Relaxed crystal structures

Y2Co5B4 (Fmmm), relaxed in r2SCAN:
{"group": "Fmmm", "cell": {"a": 5.037, "b": 9.22, "c": 10.594}, "sites": [["Y", "8i", 0, 0, 0.3562], ["Co", "4a", 0, 0, 0], ["Co", "8e", 0.25, 0.25, 0], ["Co", "8f", 0.25, 0.25, 0.25], ["B", "16m", 0, 0.1593, 0.1302]]}
